Relaxed crystal structures

BaCeO3 (Pnma), relaxed in PBE:
{"group": "Pnma", "cell": {"a": 6.279, "b": 8.85, "c": 6.268}, "sites": [["Ba", "4c", 0.0246, 0.25, 0.4922], ["Ce", "4a", 0, 0, 0], ["O", "4c", 0.4804, 0.25, 0.5803], ["O", "8d", 0.2194, 0.5435, 0.7205]]}
